Relaxed surfaces of Cd2Mg2TeS3 (Pmn21)

Miller indices refer to the conventional cell with roughly a = 8.4 Å, b = 7.2 Å, c = 6.8 Å. A slab's termination, or an adsorbate's site, needn't be the most stable one. Unless it was free, the lattice is the bulk crystal's, which may come from another functional.

A (010) slab (8 Cd, 8 Mg, 12 S and 4 Te atoms), relaxed in r2SCAN+rVV10:
32
Lattice="6.8044 0 0 0 8.4268 0 0 0 26.5926" pbc="T T F"
Te 4.056 0 6.845
S 4.151 4.213 7.324
Cd 6.57 0 7.776
Cd 6.451 4.213 8.057
Mg 3.416 2.204 8.415
Mg 3.416 6.223 8.415
S 0.923 2.1 8.602
S 0.923 6.327 8.602
S 4.378 2.102 10.715
S 4.378 6.325 10.715
Mg 0.013 1.941 10.881
Mg 0.013 6.485 10.881
Cd 3.44 0 11.801
S 0.894 0 12.041
Cd 3.737 4.213 12.03
Te 0.915 4.213 12.137
Te 4.317 0 14.455
Cd 0.335 0 14.563
S 4.296 4.213 14.551
Cd 0.037 4.213 14.792
Mg 3.415 2.272 15.712
Mg 3.415 6.155 15.712
S 0.976 2.111 15.878
S 0.976 6.315 15.878
S 4.325 2.114 17.991
S 4.325 6.313 17.991
Mg 0.014 2.01 18.178
Mg 0.014 6.417 18.178
Cd 3.049 0 18.536
Cd 3.168 4.213 18.817
S 0.749 0 19.269
Te 0.654 4.213 19.747

A (120) slab (16 Cd, 16 Mg, 24 S and 8 Te atoms), relaxed in r2SCAN+rVV10:
64
Lattice="6.8044 0 0 0 18.346 0 0 0 26.8912" pbc="T T F"
S 4.175 1.492 7.155
S 0.878 3.993 7.351
Cd 6.504 1.875 7.785
S 4.295 8.684 7.757
Mg 3.135 3.488 7.86
Te 0.779 11.439 7.856
Te 4.121 15.74 8.284
Mg 6.546 8.986 8.42
Cd 3.293 10.738 8.7
Mg 3.439 0.019 8.921
S 0.94 0.071 9.106
Cd 6.638 16.145 9.156
Mg 6.799 5.046 9.325
S 4.348 4.816 9.484
Cd 3.425 7.197 9.577
S 0.858 7.303 9.749
Cd 0.012 12.186 10.432
S 4.238 12.143 10.584
Mg 3.409 14.461 10.63
S 0.943 14.571 10.777
S 4.37 0.913 11.074
Mg 0.021 0.848 11.253
Cd 3.708 3.365 11.534
Te 0.88 3.467 11.482
Te 4.284 8.251 12.048
Cd 0.302 8.163 12.119
S 0.943 10.653 12.307
Mg 3.383 10.852 12.468
S 4.366 15.411 12.712
Mg 0.007 15.567 12.797
Cd 3.438 17.779 12.927
S 0.88 17.839 13.081
S 4.282 4.377 13.81
Cd 0.036 4.438 13.964
Mg 3.41 6.649 14.094
S 0.964 6.806 14.179
Mg 6.785 11.365 14.423
S 4.346 11.563 14.584
Te 0.882 13.966 14.843
Cd 3.704 14.053 14.772
Te 4.282 0.404 15.41
Cd 0.305 0.505 15.357
Mg 3.423 3.023 15.638
S 0.968 2.958 15.817
S 4.346 7.646 16.115
Mg 0.007 7.756 16.261
S 0.836 10.074 16.307
Cd 3.414 10.031 16.459
S 4.26 14.914 17.142
Cd 0.023 15.02 17.314
S 0.946 17.4 17.408
Mg 3.397 17.171 17.566
Cd 3.236 6.071 17.736
S 4.342 3.799 17.785
Mg 0.037 3.851 17.97
Cd 6.695 11.478 18.191
Mg 3.144 13.23 18.471
Te 0.719 6.477 18.607
Mg 6.538 0.383 19.031
Te 4.181 10.778 19.035
Cd 3.102 1.996 19.106
S 0.893 13.533 19.134
S 4.281 18.224 19.54
S 0.773 2.379 19.736

A (100) slab (8 Cd, 8 Mg, 12 S and 4 Te atoms), relaxed in r2SCAN+rVV10 with the first 16 atoms held:
32
Lattice="6.8044 0 0 0 7.248 0 0 0 29.2864" pbc="T T F"
Mg 6.731 4.73 11.403
S 0.89 2.492 11.539
S 4.293 4.756 11.587
Mg 3.329 2.518 11.723
S 4.203 1.344 13.67
Cd 6.753 1.448 13.67
Te 0.814 6.038 13.67
Cd 3.627 6.106 13.67
Mg 3.329 2.518 15.617
S 0.89 2.492 15.8
S 4.293 4.756 15.752
Mg 6.731 4.73 15.936
Cd 0.225 1.142 17.883
Te 4.217 1.21 17.883
Cd 3.351 5.8 17.883
S 0.801 5.904 17.883
S 4.226 4.831 7.247
S 0.796 2.366 7.267
Mg 3.083 2.805 7.594
Mg 6.489 4.394 7.797
Cd 0.264 1.137 9.411
Cd 3.359 5.775 9.416
S 0.779 5.858 9.402
Te 4.227 1.187 9.472
S 0.917 2.477 19.948
Mg 6.788 4.756 19.924
S 4.32 4.77 19.989
Mg 3.365 2.532 20.218
Cd 6.523 0.963 21.563
Cd 3.268 6.45 21.565
S 4.181 1.4 22.168
Te 0.742 5.812 22.386

A (110) slab (8 Cd, 8 Mg, 12 S and 4 Te atoms), relaxed in r2SCAN+rVV10 with the first 14 atoms held:
32
Lattice="6.8044 0 0 0 11.115 0 0 0 24.4394" pbc="T T F"
S 0.89 6.435 10.006
Mg 3.329 6.312 10.146
S 4.203 4.071 10.526
Cd 6.753 4.138 10.604
S 0.801 10.238 11.235
Cd 3.351 10.171 11.157
Mg 6.731 7.997 11.615
S 4.293 7.875 11.754
Mg 3.329 3.36 12.685
S 0.89 3.204 12.785
Cd 0.225 0.744 13.12
Te 4.217 0.789 13.171
Te 0.814 7.132 14.085
Cd 3.627 7.176 14.136
S 0.805 9.695 7.262
Te 4.06 6.844 7.475
Mg 3.094 9.365 7.682
Cd 6.603 7.597 8.027
Te 0.644 2.613 8.336
Mg 6.797 0.012 9.03
S 4.291 11.063 8.954
Cd 3.186 2.217 9.154
S 4.257 4.698 14.504
Mg 6.713 4.561 14.611
S 0.89 0.09 15.536
Cd 6.392 9.092 15.544
Mg 3.351 10.917 15.719
S 4.089 8.663 16.115
Cd 3.037 3.36 16.286
Mg 6.445 1.789 16.737
S 0.696 3.895 16.779
S 4.183 1.435 17.3

A (210) slab (12 Cd, 12 Mg, 18 S and 6 Te atoms), relaxed in r2SCAN+rVV10:
48
Lattice="6.8044 0 0 0 16.7674 0 0 0 23.1202" pbc="T T F"
Te 0.717 7.311 6.893
S 0.76 15.638 7.076
S 0.879 11.585 7.196
S 0.832 3.182 7.263
Mg 3.095 3.31 7.761
Mg 3.092 11.517 7.934
Cd 3.026 15.447 7.869
Cd 3.178 7.382 7.997
Mg 0 13.611 8.144
Cd 0.37 0.984 8.381
Cd 0.062 9.548 8.422
Mg 0.02 5.112 8.453
Te 4.327 1.01 8.561
S 4.335 5.208 8.553
S 4.364 13.466 8.566
S 4.257 9.545 8.695
S 0.884 5.136 10.793
Te 0.901 13.608 10.832
S 0.997 1.121 10.925
S 0.986 9.453 10.877
Cd 3.439 5.013 10.975
Mg 3.434 9.596 11.009
Cd 3.714 13.631 11.101
Mg 3.429 1.02 11.213
Mg 0.027 3.129 11.907
Cd 0.312 7.285 12.019
Mg 0.032 11.32 12.111
Cd 0.037 15.903 12.145
S 4.399 3.028 12.196
S 4.388 11.463 12.243
Te 4.303 7.308 12.289
S 4.286 15.78 12.327
S 0.855 11.371 14.425
Te 0.925 3.138 14.559
S 0.962 7.45 14.554
S 0.933 15.708 14.567
Cd 3.772 3.165 14.739
Cd 3.464 11.368 14.699
Mg 3.422 15.804 14.667
Mg 3.403 7.305 14.977
Cd 6.581 13.534 15.123
Mg 6.494 9.399 15.186
Cd 6.428 5.469 15.251
Mg 6.497 0.838 15.359
S 4.234 0.967 15.857
S 4.281 9.331 15.924
S 4.162 5.279 16.044
Te 4.12 13.605 16.227
